Relaxed structures from a DFT study of gaseous Si2H5; name: disilanyl radical

They can include metastable forms and fragments. An ion may have rearranged or come apart. Learned potentials proposed many of the starting structures.

The cation of SiH2(SiH3) (5 H and 2 Si atoms, charge +1, singlet), relaxed in ωB97X-D3(BJ):
7
pbc="F F F"
Si -1.23 0.229 0.08
H -2.258 -0.829 0.109
H -1.808 1.576 0.244
Si 1.076 -0.196 -0.113
H 1.413 -0.363 1.318
H 1.169 -1.434 -0.906
H 1.638 1.017 -0.732

The anion of SiH2(SiH3) (5 H and 2 Si atoms, charge -1, singlet), relaxed in ωB97X-D3(BJ):
7
pbc="F F F"
Si -1.491 0.321 -0.567
H -1.969 -0.807 0.356
H -1.55 1.417 0.505
Si 0.768 -0.137 -0.131
H 1.248 -0.321 1.289
H 1.276 -1.389 -0.801
H 1.716 0.915 -0.651
